Relaxed surfaces of BaTiN2 (Pbca)

Miller indices refer to the conventional cell with roughly a = 5.9 Å, b = 12.2 Å, c = 7.7 Å. A slab's termination, or an adsorbate's site, needn't be the most stable one. Unless it was free, the lattice is the bulk crystal's, which may come from another functional.

A (010) slab (8 Ba, 16 N and 8 Ti atoms), relaxed in r2SCAN+rVV10:
32
Lattice="6.0145 0 0 0 7.707 0 0 0 26.1197" pbc="T T F"
Ba 0.344 4.308 8.01
Ba 3.352 7.253 8.01
N 1.93 1.635 8.628
N 4.937 2.218 8.628
N 2.85 4.682 8.851
N 5.858 6.878 8.851
Ti 0.242 1.022 9.229
Ti 3.249 2.832 9.229
Ti 2.765 5.004 10.775
Ti 5.772 6.557 10.775
N 0.127 0.673 11.137
N 3.134 3.181 11.137
N 1.099 5.482 11.571
N 4.106 6.079 11.571
Ba 2.664 0.644 12.085
Ba 5.671 3.21 12.085
Ba 2.664 4.497 14.035
Ba 5.671 7.063 14.035
N 1.099 1.628 14.549
N 4.106 2.225 14.549
N 0.127 4.526 14.983
N 3.134 7.034 14.983
Ti 2.765 1.15 15.345
Ti 5.772 2.703 15.345
Ti 0.242 4.875 16.89
Ti 3.249 6.685 16.89
N 2.85 0.829 17.269
N 5.858 3.025 17.269
N 1.93 5.489 17.491
N 4.937 6.072 17.491
Ba 0.344 0.454 18.11
Ba 3.352 3.399 18.11

A (010) slab (16 Ba, 32 N and 16 Ti atoms), relaxed in r2SCAN+rVV10 with the first 36 atoms held:
64
Lattice="6.0145 0 0 0 7.707 0 0 0 38.3421" pbc="T T F"
Ba 2.714 0.556 12.108
Ba 5.721 3.298 12.108
Ba 2.714 4.409 14.011
Ba 5.721 7.151 14.011
N 1.218 1.733 14.564
N 4.226 2.12 14.564
N 0.093 4.579 14.953
N 3.1 6.982 14.953
Ti 2.834 1.113 15.366
Ti 5.841 2.74 15.366
Ti 0.173 4.967 16.865
Ti 3.18 6.594 16.865
N 2.914 0.725 17.278
N 5.921 3.128 17.278
N 1.789 5.587 17.667
N 4.796 5.974 17.667
Ba 0.293 0.556 18.22
Ba 3.3 3.298 18.22
Ba 0.293 4.409 20.122
Ba 3.3 7.151 20.122
N 1.789 1.733 20.675
N 4.796 2.12 20.675
N 2.914 4.579 21.064
N 5.921 6.982 21.064
Ti 0.173 1.113 21.477
Ti 3.18 2.74 21.477
Ti 2.834 4.967 22.976
Ti 5.841 6.594 22.976
N 0.093 0.725 23.389
N 3.1 3.128 23.389
N 1.218 5.587 23.778
N 4.226 5.974 23.778
Ba 2.714 0.556 24.331
Ba 5.721 3.298 24.331
Ba 2.714 4.409 26.234
Ba 5.721 7.151 26.234
Ba 0.393 4.307 8.01
Ba 3.4 7.254 8.01
N 1.975 1.635 8.624
N 4.982 2.219 8.624
N 2.905 4.672 8.853
N 5.912 6.889 8.853
Ti 0.288 1.034 9.241
Ti 3.295 2.819 9.241
Ti 2.836 4.995 10.774
Ti 5.843 6.566 10.774
N 0.161 0.683 11.153
N 3.168 3.171 11.153
N 1.198 5.536 11.582
N 4.205 6.025 11.582
N 1.198 1.682 26.76
N 4.205 2.171 26.76
N 0.161 4.536 27.189
N 3.168 7.024 27.189
Ti 2.836 1.141 27.568
Ti 5.843 2.713 27.568
Ti 0.288 4.888 29.102
Ti 3.295 6.673 29.102
N 2.905 0.818 29.489
N 5.912 3.035 29.489
N 1.975 5.488 29.718
N 4.982 6.072 29.718
Ba 0.393 0.453 30.332
Ba 3.4 3.4 30.332
